Relaxed structures: F-43m CuCl(110) on P63/mmc BN(0001)

4 cells of CuCl(110) on 15 of BN(0001), with [1-10] along [11-20]; the film is strained by +1.7% and −0.4% in the plane and −0.9% along its normal. The learned potential PET-MAD placed the film on the substrate, for up to three pairs of terminations. DFT then relaxed up to 6 Å on each side of the interface, with the rest of the substrate held and the rest of the film rigid, and the same atoms of each slab alone.

The interface (90 B, 48 Cl, 48 Cu and 90 N atoms), relaxed in r2SCAN+rVV10:
276
Lattice="-7.5069 0 0 3.7534 -10.8352 0 0 0 53.76" pbc="T T F"
N -2.486 -10.113 6.678
N 0.016 -10.113 6.678
N 2.519 -10.113 6.678
B -3.737 -9.39 6.679
B -1.235 -9.39 6.679
B 1.268 -9.39 6.679
N -3.737 -7.946 6.678
N -1.235 -7.946 6.678
N 1.268 -7.946 6.678
B -4.988 -7.223 6.679
B -2.486 -7.223 6.679
B 0.017 -7.223 6.679
N -4.988 -5.779 6.678
N -2.486 -5.779 6.678
N 0.016 -5.779 6.678
B -3.737 -5.056 6.679
B -1.235 -5.056 6.679
B 1.268 -5.056 6.679
N -6.239 -3.611 6.678
N -3.737 -3.611 6.678
N -1.235 -3.611 6.678
B -4.988 -2.889 6.679
B -2.486 -2.889 6.679
B 0.017 -2.889 6.679
N -4.988 -1.444 6.678
N -2.486 -1.444 6.678
N 0.016 -1.444 6.678
B -6.239 -0.722 6.679
B -3.737 -0.722 6.679
B -1.234 -0.722 6.679
B -2.512 -10.122 10.002
B -0.01 -10.122 10.002
B 2.493 -10.122 10.002
N -3.763 -9.4 10.001
N -1.261 -9.4 10.001
N 1.241 -9.4 10.001
B -3.763 -7.955 10.002
B -1.261 -7.955 10.002
B 1.242 -7.955 10.002
N -2.512 -7.233 10.001
N -0.01 -7.233 10.001
N 2.493 -7.233 10.001
B -5.014 -5.788 10.002
B -2.512 -5.788 10.002
B -0.01 -5.788 10.002
N -3.763 -5.066 10.001
N -1.261 -5.066 10.001
N 1.241 -5.066 10.001
B -3.763 -3.621 10.002
B -1.261 -3.621 10.002
B 1.242 -3.621 10.002
N -5.014 -2.898 10.001
N -2.512 -2.898 10.001
N -0.01 -2.898 10.001
B -5.014 -1.454 10.002
B -2.512 -1.454 10.002
B -0.01 -1.454 10.002
N -6.266 -0.732 10.001
N -3.763 -0.732 10.001
N -1.261 -0.732 10.001
N -2.502 -10.113 13.37
N 0 -10.113 13.37
N 2.502 -10.113 13.37
B -3.753 -9.39 13.37
B -1.251 -9.39 13.37
B 1.251 -9.39 13.37
N -3.753 -7.946 13.37
N -1.251 -7.946 13.37
N 1.251 -7.946 13.37
B -2.502 -7.223 13.37
B 0 -7.223 13.37
B 2.502 -7.223 13.37
N -5.005 -5.779 13.37
N -2.502 -5.779 13.37
N 0 -5.779 13.37
B -3.753 -5.056 13.37
B -1.251 -5.056 13.37
B 1.251 -5.056 13.37
N -3.753 -3.612 13.37
N -1.251 -3.612 13.37
N 1.251 -3.612 13.37
B -5.005 -2.889 13.37
B -2.502 -2.889 13.37
B 0 -2.889 13.37
N -5.005 -1.445 13.37
N -2.502 -1.445 13.37
N 0 -1.445 13.37
B -6.256 -0.722 13.37
B -3.753 -0.722 13.37
B -1.251 -0.722 13.37
B -2.502 -10.113 16.606
B 0 -10.113 16.606
B 2.502 -10.113 16.606
N -3.753 -9.39 16.606
N -1.251 -9.39 16.606
N 1.251 -9.39 16.606
B -3.753 -7.946 16.606
B -1.251 -7.946 16.606
B 1.251 -7.946 16.606
N -2.502 -7.223 16.606
N 0 -7.223 16.606
N 2.502 -7.223 16.606
B -5.005 -5.779 16.606
B -2.502 -5.779 16.606
B 0 -5.779 16.606
N -3.753 -5.056 16.606
N -1.251 -5.056 16.606
N 1.251 -5.056 16.606
B -3.753 -3.612 16.606
B -1.251 -3.612 16.606
B 1.251 -3.612 16.606
N -5.005 -2.889 16.606
N -2.502 -2.889 16.606
N 0 -2.889 16.606
B -5.005 -1.445 16.606
B -2.502 -1.445 16.606
B 0 -1.445 16.606
N -6.256 -0.722 16.606
N -3.753 -0.722 16.606
N -1.251 -0.722 16.606
N -2.519 -10.136 19.934
N -0.017 -10.136 19.933
N 2.485 -10.136 19.929
B -3.771 -9.414 19.936
B -1.268 -9.414 19.935
B 1.235 -9.414 19.935
N -3.77 -7.97 19.942
N -1.268 -7.97 19.949
N 1.234 -7.969 19.941
B -2.519 -7.247 19.942
B -0.016 -7.246 19.941
B 2.486 -7.247 19.938
N -5.021 -5.803 19.93
N -2.519 -5.803 19.934
N -0.017 -5.803 19.934
B -3.77 -5.08 19.928
B -1.268 -5.08 19.93
B 1.234 -5.08 19.928
N -3.771 -3.635 19.917
N -1.268 -3.636 19.918
N 1.234 -3.636 19.916
B -5.022 -2.913 19.915
B -2.52 -2.913 19.916
B -0.017 -2.913 19.916
N -5.022 -1.468 19.914
N -2.519 -1.469 19.914
N -0.017 -1.469 19.914
B -6.273 -0.747 19.921
B -3.77 -0.747 19.921
B -1.268 -0.746 19.919
B 2.459 -10.175 23.199
N -3.798 -9.448 23.227
N 1.208 -9.448 23.227
B -5.048 -5.835 23.236
N -3.797 -5.115 23.212
N 1.208 -5.116 23.206
B -3.796 -3.672 23.204
B -1.295 -3.67 23.23
B 1.206 -3.672 23.203
N -5.049 -2.949 23.191
N -2.546 -2.948 23.205
N -0.044 -2.949 23.204
B -5.049 -1.508 23.167
B -2.544 -1.506 23.175
B -0.046 -1.506 23.178
N -6.299 -0.783 23.158
N -3.798 -0.782 23.153
N -1.295 -0.781 23.169
B -2.562 -10.183 23.269
B -0.029 -10.183 23.267
B -3.799 -8.004 23.281
B 1.209 -8.004 23.281
N -2.546 -7.283 23.325
N -0.044 -7.283 23.325
N 2.459 -7.282 23.273
B -2.547 -5.833 23.278
B -0.043 -5.833 23.276
N -1.295 -5.115 23.27
N -1.295 -9.459 23.449
B -1.295 -7.99 23.374
Cu -1.3 -9.962 25.575
Cl -3.287 -10.814 26.229
Cl -3.074 -0.03 26.204
Cl -3.209 -5.332 26.507
Cl 0.745 -5.286 26.488
Cu 2.413 -9.778 27.219
Cu -1.228 -4.688 27.282
Cu -4.956 -4.154 27.267
Cl -1.245 -8.338 27.619
Cl 2.463 -7.834 28.298
Cl -1.317 -2.558 28.273
Cl -5.061 -2.201 28.277
Cu -2.847 -0.771 28.319
Cu 0.172 -0.769 28.322
Cu -2.535 -6.652 28.43
Cu 0.139 -6.67 28.378
Cu 2.454 -9.619 29.76
Cu -1.316 -8.728 29.782
Cu -4.984 -3.823 29.833
Cu -1.232 -4.178 29.883
Cl -3.208 -5.33 30.162
Cl 0.711 -5.333 30.161
Cl -3.046 -10.613 30.254
Cl 0.46 -10.616 30.267
Cl -1.27 -8.141 31.936
Cl 2.483 -8.141 31.936
Cu -3.147 -6.79 31.936
Cu 0.607 -6.79 31.936
Cl -5.024 -2.723 31.936
Cl -1.27 -2.723 31.936
Cu -6.9 -1.373 31.936
Cu -3.147 -1.373 31.936
Cu -1.27 -9.499 33.802
Cu 2.483 -9.499 33.802
Cl -3.147 -5.432 33.802
Cl 0.607 -5.432 33.802
Cu -5.024 -4.082 33.802
Cu -1.27 -4.082 33.802
Cl -6.9 -0.015 33.802
Cl -3.147 -0.015 33.802
Cl -1.27 -8.141 35.669
Cl 2.483 -8.141 35.669
Cu -3.147 -6.79 35.669
Cu 0.607 -6.79 35.669
Cl -5.024 -2.723 35.669
Cl -1.27 -2.723 35.669
Cu -6.9 -1.373 35.669
Cu -3.147 -1.373 35.669
Cu -1.27 -9.499 37.535
Cu 2.483 -9.499 37.535
Cl -3.147 -5.432 37.535
Cl 0.607 -5.432 37.535
Cu -5.024 -4.082 37.535
Cu -1.27 -4.082 37.535
Cl -6.9 -0.015 37.535
Cl -3.147 -0.015 37.535
Cl -1.27 -8.141 39.401
Cl 2.483 -8.141 39.401
Cu -3.147 -6.79 39.401
Cu 0.607 -6.79 39.401
Cl -5.024 -2.723 39.401
Cl -1.27 -2.723 39.401
Cu -6.9 -1.373 39.401
Cu -3.147 -1.373 39.401
Cu -1.27 -9.499 41.268
Cu 2.483 -9.499 41.268
Cl -3.147 -5.432 41.268
Cl 0.607 -5.432 41.268
Cu -5.024 -4.082 41.268
Cu -1.27 -4.082 41.268
Cl -6.9 -0.015 41.268
Cl -3.147 -0.015 41.268
Cl -1.269 -7.935 42.946
Cl 2.484 -7.935 42.946
Cl -5.022 -2.517 42.946
Cl -1.269 -2.517 42.946
Cu -3.149 -6.667 43.488
Cu 0.605 -6.667 43.488
Cu -6.902 -1.25 43.488
Cu -3.149 -1.25 43.488
Cl -3.134 -10.38 44.958
Cl 0.62 -10.38 44.958
Cl -3.134 -4.963 44.958
Cl 0.62 -4.963 44.958
Cu -1.247 -8.675 45.066
Cu 2.506 -8.675 45.066
Cu -5.001 -3.257 45.066
Cu -1.247 -3.257 45.066
Cu -3.126 -7.002 46.018
Cu 0.628 -7.002 46.018
Cu -6.879 -1.584 46.018
Cu -3.126 -1.584 46.018
Cl -1.252 -7.777 47.087
Cl 2.501 -7.777 47.087
Cl -5.005 -2.36 47.087
Cl -1.252 -2.36 47.087

The strained slab of F-43m CuCl(110) alone (48 Cl and 48 Cu atoms), relaxed in r2SCAN+rVV10:
96
Lattice="-7.5069 0 0 3.7534 -10.8352 0 0 0 34.56" pbc="T T F"
Cl -3.147 -10.491 6.795
Cl 0.601 -10.485 6.799
Cl -3.124 -5.064 6.798
Cl 0.63 -5.072 6.795
Cu -1.277 -9.711 7.868
Cu 2.478 -9.712 7.872
Cu -5.001 -4.294 7.871
Cu -1.24 -4.29 7.871
Cu 0.637 -5.95 8.821
Cu -3.119 -5.941 8.821
Cu -6.913 -0.524 8.822
Cu -3.153 -0.534 8.821
Cl -1.253 -7.674 8.916
Cl 2.503 -7.674 8.921
Cl -5.02 -2.256 8.917
Cl -1.265 -2.257 8.922
Cu -1.263 -9.368 10.397
Cu 2.487 -9.371 10.401
Cu -1.252 -3.954 10.4
Cu -5.006 -3.949 10.397
Cl -3.138 -10.646 10.94
Cl 0.613 -10.648 10.938
Cl -3.133 -5.229 10.94
Cl 0.622 -5.231 10.938
Cl -1.257 -8.149 12.614
Cl 2.497 -8.149 12.614
Cu -3.134 -6.798 12.614
Cu 0.62 -6.798 12.614
Cl -5.01 -2.731 12.614
Cl -1.257 -2.731 12.614
Cu -6.887 -1.381 12.614
Cu -3.134 -1.381 12.614
Cu -1.257 -9.507 14.48
Cu 2.497 -9.507 14.48
Cl -3.134 -5.44 14.48
Cl 0.62 -5.44 14.48
Cu -5.01 -4.09 14.48
Cu -1.257 -4.09 14.48
Cl -6.887 -0.023 14.48
Cl -3.134 -0.023 14.48
Cl -1.257 -8.149 16.346
Cl 2.497 -8.149 16.346
Cu -3.134 -6.798 16.346
Cu 0.62 -6.798 16.346
Cl -5.01 -2.731 16.346
Cl -1.257 -2.731 16.346
Cu -6.887 -1.381 16.346
Cu -3.134 -1.381 16.346
Cu -1.257 -9.507 18.212
Cu 2.497 -9.507 18.212
Cl -3.134 -5.44 18.212
Cl 0.62 -5.44 18.212
Cu -5.01 -4.09 18.212
Cu -1.257 -4.09 18.212
Cl -6.887 -0.023 18.212
Cl -3.134 -0.023 18.212
Cl -1.257 -8.149 20.079
Cl 2.497 -8.149 20.079
Cu -3.134 -6.798 20.079
Cu 0.62 -6.798 20.079
Cl -5.01 -2.731 20.079
Cl -1.257 -2.731 20.079
Cu -6.887 -1.381 20.079
Cu -3.134 -1.381 20.079
Cu -1.257 -9.507 21.945
Cu 2.497 -9.507 21.945
Cl -3.134 -5.44 21.945
Cl 0.62 -5.44 21.945
Cu -5.01 -4.09 21.945
Cu -1.257 -4.09 21.945
Cl -6.887 -0.023 21.945
Cl -3.134 -0.023 21.945
Cl -1.256 -7.943 23.624
Cl 2.498 -7.943 23.624
Cl -5.009 -2.525 23.624
Cl -1.256 -2.525 23.624
Cu -3.136 -6.675 24.166
Cu 0.618 -6.675 24.166
Cu -6.889 -1.258 24.166
Cu -3.136 -1.258 24.166
Cl -3.121 -10.388 25.635
Cl 0.633 -10.388 25.635
Cl -3.121 -4.971 25.635
Cl 0.633 -4.971 25.635
Cu -1.234 -8.683 25.743
Cu 2.519 -8.683 25.743
Cu -4.987 -3.265 25.743
Cu -1.234 -3.265 25.743
Cu -3.112 -7.01 26.695
Cu 0.641 -7.01 26.695
Cu -6.866 -1.592 26.695
Cu -3.112 -1.592 26.695
Cl -1.239 -7.785 27.765
Cl 2.515 -7.785 27.765
Cl -4.992 -2.368 27.765
Cl -1.239 -2.368 27.765
